Relaxed surfaces of LiGaO2 (Pnma)

Miller indices refer to the conventional cell with roughly a = 5.0 Å, b = 3.0 Å, c = 11.1 Å. A slab's termination, or an adsorbate's site, needn't be the most stable one. Unless it was free, the lattice is the bulk crystal's, which may come from another functional.

A (001) slab (4 Ga, 4 Li and 8 O atoms), relaxed in r2SCAN+rVV10 with the first 8 atoms held:
16
Lattice="2.9745 0 0 0 4.9551 0 0 0 23.5295" pbc="T T F"
O 2.231 3.969 9.745
Ga 2.231 0.853 9.898
O 0.744 1.391 10.87
Li 0.744 3.366 10.888
Li 2.231 1.589 12.641
O 2.231 3.564 12.66
Ga 0.744 4.102 13.631
O 0.744 0.986 13.784
O 0.744 3.905 7.105
Li 0.744 0.808 7.217
Ga 2.231 3.353 7.997
O 2.231 1.494 8.152
O 0.744 3.461 15.377
Ga 0.744 1.602 15.532
Li 2.231 4.147 16.313
O 2.231 1.05 16.424
